Relaxed structures: P63/mmc MoS2(0001) on F-43m InP(111)B

7 cells of MoS2(0001) on 4 of InP(111)B, with [1-540] along [10-1]; the film is strained by −0.9% and −0.9% in the plane and +1.0% along its normal. The learned potential PET-MAD placed the film on the substrate, for up to three pairs of terminations. DFT then relaxed up to 6 Å on each side of the interface, with the rest of the substrate held and the rest of the film rigid, and the same atoms of each slab alone.

The interface (28 In, 28 Mo, 28 P and 56 S atoms), relaxed in r2SCAN+rVV10:
140
Lattice="8.3241 0 0 -4.162 7.2089 0 0 0 60.48" pbc="T T F"
In 4.173 2.575 7.192
In -2.222 5.916 7.191
In 2.248 5.921 7.19
P 0.015 0.289 7.307
P -1.818 3.456 7.307
P 1.844 3.461 7.303
P 0.013 7.205 7.375
In 0.009 0.018 9.895
In -2.058 3.595 9.895
In 2.071 3.595 9.893
In 0.01 7.208 9.985
P 2.083 1.206 10.783
P 6.259 1.204 10.784
P 0.007 4.796 10.783
P 4.169 4.805 10.764
In 2.081 1.202 13.323
In 6.243 1.202 13.323
In 0 4.806 13.323
In 4.162 4.806 13.323
P 0 2.403 14.173
P 4.162 2.403 14.173
P -2.081 6.007 14.173
P 2.081 6.007 14.173
In 0 2.403 16.722
In 4.162 2.403 16.722
In -2.081 6.007 16.722
In 2.081 6.007 16.722
P 0 0 17.571
P 4.162 0 17.571
P -2.081 3.604 17.571
P 2.081 3.604 17.571
In 0 0 20.12
In 4.162 0 20.12
In -2.081 3.604 20.12
In 2.081 3.604 20.12
P 2.081 1.202 20.97
P 6.243 1.202 20.97
P 0 4.806 20.97
P 4.162 4.806 20.97
In 2.081 1.202 23.518
In 6.243 1.202 23.518
In 0 4.806 23.518
In 4.162 4.806 23.518
P -0.006 2.406 24.298
P 4.168 2.406 24.305
P -2.08 6 24.304
P 2.08 6.007 24.559
In -0.163 2.485 26.817
In 4.311 2.497 26.825
In -2.081 5.827 26.824
In 2.062 6.013 27.258
P 0.118 0.059 27.758
P 4.024 0.084 27.777
P 2.071 3.464 27.756
P -2.08 3.601 28.026
In 2.055 1.212 28.996
S 5.042 2.179 31.544
S -0.312 3.217 31.545
S -2.697 5.271 31.545
S 7.409 0.12 31.552
S 2.064 1.153 31.62
S 2.66 4.249 31.553
S 0.286 6.298 31.551
Mo 3.87 0.804 33.13
Mo 6.823 1.841 33.116
Mo 1.463 2.892 33.131
Mo 4.443 3.896 33.116
Mo -0.912 4.931 33.116
Mo 2.063 5.959 33.125
Mo -3.304 6.973 33.131
S 7.409 0.126 34.692
S 2.065 1.153 34.685
S 5.045 2.184 34.687
S -0.319 3.218 34.687
S 2.665 4.247 34.692
S -2.694 5.265 34.687
S 0.281 6.295 34.692
S 3.848 0.813 37.805
S 6.821 1.843 37.805
S 1.47 2.873 37.805
S 4.443 3.902 37.805
S -0.908 4.932 37.805
S 2.065 5.962 37.805
S -3.287 6.992 37.805
Mo 7.415 0.126 39.368
Mo 2.064 1.156 39.368
Mo 5.037 2.186 39.368
Mo -0.314 3.216 39.368
Mo 2.659 4.246 39.368
Mo -2.693 5.276 39.368
Mo 0.28 6.305 39.368
S 3.848 0.813 40.931
S 6.821 1.843 40.931
S 1.47 2.873 40.931
S 4.443 3.903 40.931
S -0.908 4.933 40.931
S 2.064 5.962 40.931
S -3.287 6.992 40.931
S 7.414 0.127 44.067
S 2.063 1.157 44.067
S 5.036 2.187 44.067
S -0.315 3.216 44.067
S 2.658 4.246 44.067
S -2.693 5.276 44.067
S 0.279 6.306 44.067
Mo 3.848 0.813 45.63
Mo 6.82 1.843 45.63
Mo 1.469 2.873 45.63
Mo 4.442 3.903 45.63
Mo -0.909 4.932 45.63
Mo 2.064 5.962 45.63
Mo -3.287 6.992 45.63
S 7.415 0.126 47.194
S 2.064 1.156 47.194
S 5.037 2.186 47.194
S -0.314 3.216 47.194
S 2.658 4.246 47.194
S -2.693 5.275 47.194
S 0.28 6.305 47.194
S 3.844 0.813 50.246
S 6.817 1.843 50.246
S 1.465 2.873 50.246
S 4.438 3.903 50.246
S -0.913 4.933 50.246
S 2.06 5.963 50.246
S -3.291 6.992 50.246
Mo 7.41 0.125 51.808
Mo 2.059 1.155 51.808
Mo 5.032 2.185 51.808
Mo -0.319 3.215 51.808
Mo 2.654 4.245 51.808
Mo -2.697 5.274 51.808
Mo 0.276 6.304 51.808
S 3.844 0.813 53.371
S 6.817 1.843 53.371
S 1.466 2.873 53.371
S 4.439 3.902 53.371
S -0.912 4.932 53.371
S 2.061 5.962 53.371
S -3.291 6.992 53.371

The strained slab of P63/mmc MoS2(0001) alone (28 Mo and 56 S atoms), relaxed in r2SCAN+rVV10:
84
Lattice="8.3241 0 0 -4.162 7.2089 0 0 0 35.84" pbc="T T F"
S 7.411 0.119 7.05
S 2.06 1.149 7.05
S 5.033 2.178 7.049
S -0.319 3.208 7.05
S 2.654 4.239 7.05
S -2.697 5.268 7.049
S 0.277 6.297 7.049
Mo 3.843 0.805 8.612
Mo 6.816 1.835 8.612
Mo 1.465 2.864 8.612
Mo 4.437 3.894 8.612
Mo -0.914 4.924 8.612
Mo 2.059 5.954 8.613
Mo -3.292 6.984 8.612
S 7.41 0.121 10.174
S 2.059 1.151 10.173
S 5.032 2.18 10.174
S -0.32 3.21 10.174
S 2.653 4.24 10.174
S -2.698 5.27 10.174
S 0.275 6.3 10.174
S 3.841 0.805 13.224
S 6.814 1.835 13.224
S 1.463 2.864 13.224
S 4.436 3.894 13.224
S -0.915 4.924 13.224
S 2.058 5.954 13.224
S -3.294 6.984 13.224
Mo 7.408 0.118 14.788
Mo 2.057 1.148 14.788
Mo 5.03 2.178 14.788
Mo -0.321 3.208 14.788
Mo 2.652 4.237 14.788
Mo -2.699 5.267 14.788
Mo 0.273 6.297 14.788
S 3.841 0.805 16.351
S 6.814 1.835 16.351
S 1.463 2.865 16.351
S 4.436 3.894 16.351
S -0.915 4.924 16.351
S 2.058 5.954 16.351
S -3.294 6.984 16.351
S 7.407 0.119 19.487
S 2.056 1.149 19.487
S 5.029 2.179 19.487
S -0.322 3.208 19.487
S 2.651 4.238 19.487
S -2.7 5.268 19.487
S 0.273 6.298 19.487
Mo 3.841 0.805 21.05
Mo 6.814 1.835 21.05
Mo 1.462 2.865 21.05
Mo 4.435 3.894 21.05
Mo -0.916 4.924 21.05
Mo 2.057 5.954 21.05
Mo -3.294 6.984 21.05
S 7.408 0.118 22.614
S 2.057 1.148 22.614
S 5.03 2.178 22.614
S -0.321 3.208 22.614
S 2.652 4.237 22.614
S -2.7 5.267 22.614
S 0.273 6.297 22.614
S 3.837 0.805 25.666
S 6.81 1.835 25.666
S 1.458 2.865 25.666
S 4.431 3.895 25.666
S -0.92 4.925 25.666
S 2.053 5.954 25.666
S -3.298 6.984 25.666
Mo 7.404 0.117 27.228
Mo 2.052 1.147 27.228
Mo 5.025 2.177 27.228
Mo -0.326 3.207 27.228
Mo 2.647 4.236 27.228
Mo -2.704 5.266 27.228
Mo 0.269 6.296 27.228
S 3.837 0.805 28.791
S 6.81 1.835 28.791
S 1.459 2.864 28.791
S 4.432 3.894 28.791
S -0.919 4.924 28.791
S 2.054 5.954 28.791
S -3.297 6.984 28.791

The interface (28 In, 28 Mo, 28 P and 56 S atoms), relaxed in r2SCAN+rVV10:
140
Lattice="8.3241 0 0 -4.162 7.2089 0 0 0 61.44" pbc="T T F"
P -2.079 6.01 6.687
In -2.077 3.839 8.255
In -3.952 7.098 8.261
In -0.203 7.091 8.262
P 6.247 1.202 8.845
In 2.088 3.614 9.146
P 2.087 1.191 9.436
P -0.014 4.817 9.435
P 4.189 4.822 9.437
In 6.242 1.203 11.625
In 2.081 1.203 11.961
In 0.002 4.806 11.961
In 4.161 4.806 11.962
P 0 2.403 12.721
P 4.162 2.403 12.721
P -2.081 6.007 12.721
P 2.081 6.007 12.721
In 0 2.403 15.27
In 4.162 2.403 15.27
In -2.081 6.007 15.27
In 2.081 6.007 15.27
P 0 0 16.12
P 4.162 0 16.12
P -2.081 3.604 16.12
P 2.081 3.604 16.12
In 0 0 18.668
In 4.162 0 18.668
In -2.081 3.604 18.668
In 2.081 3.604 18.668
P 2.081 1.202 19.518
P 6.243 1.202 19.518
P 0 4.806 19.518
P 4.162 4.806 19.518
In 2.081 1.202 22.067
In 6.243 1.202 22.067
In 0 4.806 22.067
In 4.162 4.806 22.067
P 0 2.403 22.916
P 4.162 2.403 22.916
P -2.081 6.007 22.916
P 2.081 6.007 22.916
In 0.002 2.395 25.463
In 4.162 2.412 25.476
In -2.088 6.02 25.455
In 2.1 6.027 25.461
P 0.011 0.005 26.258
P -2.046 3.632 26.326
P 2.05 3.635 26.323
P 0.003 7.178 26.322
In 0.026 0.007 28.797
In 4.144 0.494 28.822
In 2.485 3.397 28.829
In 5.817 3.394 28.829
P 6.321 1.17 29.832
P 2.007 1.197 29.912
P 4.152 4.909 29.917
S 3.098 0.21 33.072
S 6.059 1.242 33.098
S 0.703 2.275 33.069
S 3.682 3.293 33.06
S -1.668 4.332 33.06
S 1.303 5.366 33.058
S 4.278 6.407 33.064
Mo -0.48 0.904 34.643
Mo 2.492 1.928 34.629
Mo 5.463 2.962 34.635
Mo 0.114 3.991 34.631
Mo 3.09 5.02 34.619
Mo -2.264 6.051 34.627
Mo 0.711 7.078 34.643
S 3.085 0.213 36.199
S 6.059 1.248 36.209
S 0.712 2.278 36.199
S 3.679 3.306 36.192
S -1.669 4.337 36.194
S 1.312 5.359 36.194
S 4.277 6.388 36.193
S -0.477 0.904 39.311
S 2.496 1.934 39.311
S 5.469 2.964 39.311
S 0.118 3.994 39.311
S 3.091 5.024 39.311
S -2.261 6.054 39.311
S 0.712 7.083 39.311
Mo 3.09 0.218 40.874
Mo 6.063 1.248 40.874
Mo 0.712 2.278 40.874
Mo 3.685 3.307 40.874
Mo -1.667 4.337 40.874
Mo 1.306 5.367 40.874
Mo 4.279 6.397 40.874
S -0.477 0.905 42.438
S 2.496 1.935 42.438
S 5.469 2.964 42.438
S 0.118 3.994 42.438
S 3.091 5.024 42.438
S -2.261 6.054 42.438
S 0.712 7.084 42.438
S 3.089 0.219 45.574
S 6.062 1.248 45.574
S 0.711 2.278 45.574
S 3.684 3.308 45.574
S -1.667 4.338 45.574
S 1.306 5.368 45.574
S 4.279 6.398 45.574
Mo -0.477 0.905 47.137
Mo 2.495 1.935 47.137
Mo 5.468 2.964 47.137
Mo 0.117 3.994 47.137
Mo 3.09 5.024 47.137
Mo -2.261 6.054 47.137
Mo 0.712 7.084 47.137
S 3.09 0.218 48.7
S 6.063 1.248 48.7
S 0.712 2.277 48.7
S 3.685 3.307 48.7
S -1.666 4.337 48.7
S 1.306 5.367 48.7
S 4.279 6.397 48.7
S -0.481 0.905 51.752
S 2.492 1.935 51.752
S 5.465 2.965 51.752
S 0.113 3.994 51.752
S 3.086 5.024 51.752
S -2.265 6.054 51.752
S 0.708 7.084 51.752
Mo 3.085 0.217 53.315
Mo 6.058 1.247 53.315
Mo 0.707 2.276 53.315
Mo 3.68 3.306 53.315
Mo -1.671 4.336 53.315
Mo 1.302 5.366 53.315
Mo 4.275 6.396 53.315
S -0.481 0.904 54.877
S 2.492 1.934 54.877
S 5.465 2.964 54.877
S 0.114 3.994 54.877
S 3.087 5.024 54.877
S -2.264 6.054 54.877
S 0.708 7.083 54.877
